Relaxed structures from a DFT study of these cases:
- a 2-atom Mo cluster on bare Si0.5Ge0.5(100), with buckled dimers (p(2×2))
- a single Mo adatom on bare Si0.5Ge0.5(100), with buckled dimers (p(2×2))
- a 3-atom Mo cluster on bare Si0.5Ge0.5(100), with buckled dimers (p(2×2))
- a 4-atom Mo cluster on bare Si0.5Ge0.5(100), with buckled dimers (p(2×2))
- a 5-atom Mo cluster on bare Si0.5Ge0.5(100), with buckled dimers (p(2×2))
- a 6-atom Mo cluster on bare Si0.5Ge0.5(100), with buckled dimers (p(2×2))

They can include metastable forms and reference structures, such as a clean host or a free molecule. Learned potentials proposed many of the starting structures, and made any amorphous part.

A slab (Ge28H16Mo6Si28), relaxed in rev-vdW-DF2 with the first 32 atoms held:
78
Lattice="11.0667 0 0 0 11.0667 0 0 0 28" pbc="T T F"
H 3.598 0.842 2.015
H 9.121 0.841 2.006
H 4.704 1.916 2.021
H 10.257 1.954 2.036
H 0.807 3.582 2.037
H 6.372 3.599 2.017
H 1.93 4.685 2.029
H 7.483 4.721 2.046
H 9.133 6.326 2.044
H 3.584 6.371 2
H 4.724 7.488 2.036
H 10.237 7.505 2.044
H 0.831 9.102 2.049
H 6.342 9.119 2.042
H 1.928 10.234 2.017
H 7.467 10.225 2.018
Ge 2.767 0 2.959
Ge 8.3 0 2.959
Si 0 2.767 2.959
Ge 5.533 2.767 2.959
Ge 2.767 5.533 2.959
Si 8.3 5.533 2.959
Si 0 8.3 2.959
Si 5.533 8.3 2.959
Si 1.383 1.383 4.343
Ge 6.917 1.383 4.343
Si 4.15 4.15 4.343
Ge 9.683 4.15 4.343
Si 1.383 6.917 4.343
Si 6.917 6.917 4.343
Ge 4.15 9.683 4.343
Ge 9.683 9.683 4.343
Si 2.727 2.783 5.684
Si 0.03 5.514 5.727
Ge 5.577 5.496 5.721
Ge 2.706 8.325 5.725
Si 8.272 8.293 5.708
Si 5.552 11.058 5.746
Ge 11.047 0.074 5.818
Ge 8.343 2.737 5.849
Ge 4.13 1.396 7.073
Si 1.296 4.042 7.109
Ge 9.629 6.873 7.082
Ge 4.169 6.955 7.09
Si 1.399 9.733 7.128
Si 6.961 4.174 7.165
Ge 6.976 9.715 7.189
Si 9.71 1.407 7.366
Ge 2.751 5.451 8.388
Ge 10.996 8.387 8.444
Si 2.749 0.026 8.48
Ge 5.608 2.737 8.518
Si 5.558 8.29 8.52
Si 8.277 5.527 8.566
Ge 8.336 0.006 8.846
Si 0.026 2.777 8.751
Ge 1.279 6.82 9.775
Si 4.219 9.769 9.78
Ge 4.232 4.236 9.883
Si 6.795 6.825 9.885
Si 1.444 1.25 10.012
Ge 9.547 4.194 10.149
Si 9.862 9.636 10.138
Ge 6.887 1.546 10.261
Ge 2.201 8.896 11.048
Si 5.042 0.434 11.433
Ge 3.168 2.14 11.541
Si 10.621 5.974 11.472
Si 0.479 10.673 11.511
Si 5.942 5.166 11.578
Ge 8.928 7.852 11.552
Ge 7.827 3.314 11.899
Mo 1.979 6.31 12.203
Mo 6.467 7.575 12.237
Mo 4.757 9.104 12.18
Mo 3.517 4.615 12.27
Mo 4.554 6.534 13.403
Mo 2.825 8.262 13.425

A slab (Ge28H16Mo6Si28), relaxed in PBEsol with the first 32 atoms held:
78
Lattice="11.0667 0 0 0 11.0667 0 0 0 28" pbc="T T F"
H 3.598 0.842 2.015
H 9.121 0.841 2.006
H 4.704 1.916 2.021
H 10.257 1.954 2.036
H 0.807 3.582 2.037
H 6.372 3.599 2.017
H 1.93 4.685 2.029
H 7.483 4.721 2.046
H 9.133 6.326 2.044
H 3.584 6.371 2
H 4.724 7.488 2.036
H 10.237 7.505 2.044
H 0.831 9.102 2.049
H 6.342 9.119 2.042
H 1.928 10.234 2.017
H 7.467 10.225 2.018
Ge 2.767 0 2.959
Ge 8.3 0 2.959
Si 0 2.767 2.959
Ge 5.533 2.767 2.959
Ge 2.767 5.533 2.959
Si 8.3 5.533 2.959
Si 0 8.3 2.959
Si 5.533 8.3 2.959
Si 1.383 1.383 4.343
Ge 6.917 1.383 4.343
Si 4.15 4.15 4.343
Ge 9.683 4.15 4.343
Si 1.383 6.917 4.343
Si 6.917 6.917 4.343
Ge 4.15 9.683 4.343
Ge 9.683 9.683 4.343
Si 5.503 0.049 5.697
Si 2.726 2.819 5.694
Ge 5.595 5.449 5.7
Si 0.069 5.512 5.716
Si 8.344 8.245 5.678
Ge 2.663 8.341 5.731
Ge 11.044 0.052 5.776
Ge 8.327 2.732 5.816
Ge 4.013 6.762 7.014
Ge 7.064 9.819 6.972
Ge 4.105 1.425 7.056
Ge 9.756 6.902 7.066
Si 1.326 9.727 7.131
Si 1.327 4.091 7.177
Si 6.964 4.139 7.15
Si 9.764 1.452 7.285
Si 5.534 8.3 7.972
Si 2.648 0.089 8.388
Si 8.415 5.466 8.397
Ge 5.545 2.771 8.497
Ge 0.008 8.34 8.557
Ge 8.413 0.011 8.733
Ge 2.662 5.477 8.718
Si 0.044 2.776 8.753
Si 7.047 6.923 9.534
Si 4.022 9.685 9.504
Mo 4.469 7.167 9.896
Mo 6.585 9.439 9.885
Si 1.441 1.262 10.024
Ge 4.191 4.037 10.142
Ge 9.651 4.283 10.081
Ge 6.828 1.438 10.152
Ge 1.443 7.138 10.23
Si 9.693 9.512 10.164
Si 4.866 0.49 11.298
Si 6.099 5.072 11.285
Ge 8.986 7.531 11.519
Si 0.161 10.853 11.476
Si 10.824 5.889 11.593
Ge 2.05 9.323 11.57
Ge 3.084 2.23 11.669
Ge 7.878 3.3 11.688
Mo 4.552 9.154 11.842
Mo 6.473 7.482 11.863
Mo 4.126 6.694 12.196
Mo 6.909 9.916 12.191

A slab (Ge28H16Mo6Si28), relaxed in rev-vdW-DF2 with the first 32 atoms held:
78
Lattice="11.0667 0 0 0 11.0667 0 0 0 28" pbc="T T F"
H 3.598 0.842 2.015
H 9.121 0.841 2.006
H 4.704 1.916 2.021
H 10.257 1.954 2.036
H 0.807 3.582 2.037
H 6.372 3.599 2.017
H 1.93 4.685 2.029
H 7.483 4.721 2.046
H 9.133 6.326 2.044
H 3.584 6.371 2
H 4.724 7.488 2.036
H 10.237 7.505 2.044
H 0.831 9.102 2.049
H 6.342 9.119 2.042
H 1.928 10.234 2.017
H 7.467 10.225 2.018
Ge 2.767 0 2.959
Ge 8.3 0 2.959
Si 0 2.767 2.959
Ge 5.533 2.767 2.959
Ge 2.767 5.533 2.959
Si 8.3 5.533 2.959
Si 0 8.3 2.959
Si 5.533 8.3 2.959
Si 1.383 1.383 4.343
Ge 6.917 1.383 4.343
Si 4.15 4.15 4.343
Ge 9.683 4.15 4.343
Si 1.383 6.917 4.343
Si 6.917 6.917 4.343
Ge 4.15 9.683 4.343
Ge 9.683 9.683 4.343
Si 5.5 0.048 5.717
Si 2.728 2.815 5.707
Ge 5.598 5.449 5.722
Si 0.069 5.514 5.734
Si 8.348 8.235 5.697
Ge 11.047 0.053 5.8
Ge 8.322 2.736 5.844
Ge 2.655 8.347 5.757
Ge 7.052 9.799 7.003
Ge 4.096 1.418 7.099
Ge 4.016 6.77 7.054
Ge 9.76 6.896 7.118
Si 1.325 4.083 7.193
Si 6.961 4.142 7.202
Si 1.317 9.729 7.187
Si 9.76 1.452 7.32
Si 5.531 8.297 8.066
Si 2.644 0.084 8.459
Si 8.409 5.467 8.47
Ge 5.536 2.772 8.562
Ge 0.012 8.335 8.647
Si 0.043 2.778 8.783
Ge 2.648 5.484 8.752
Ge 8.408 11.062 8.769
Si 7.049 6.917 9.636
Si 4.031 9.697 9.595
Mo 4.453 7.164 10.009
Mo 6.601 9.447 9.996
Si 1.427 1.282 10.09
Ge 6.814 1.426 10.241
Ge 4.184 4.055 10.229
Ge 9.669 4.275 10.161
Ge 1.499 7.16 10.347
Si 9.662 9.491 10.265
Si 4.821 0.535 11.448
Si 6.114 5.039 11.43
Si 0.073 10.929 11.564
Si 10.903 5.842 11.715
Ge 9.025 7.478 11.69
Ge 3.015 2.304 11.797
Ge 7.924 3.24 11.826
Ge 2.006 9.444 11.776
Mo 6.488 7.476 11.978
Mo 4.515 9.172 11.951
Mo 4.125 6.689 12.32
Mo 6.881 9.924 12.321
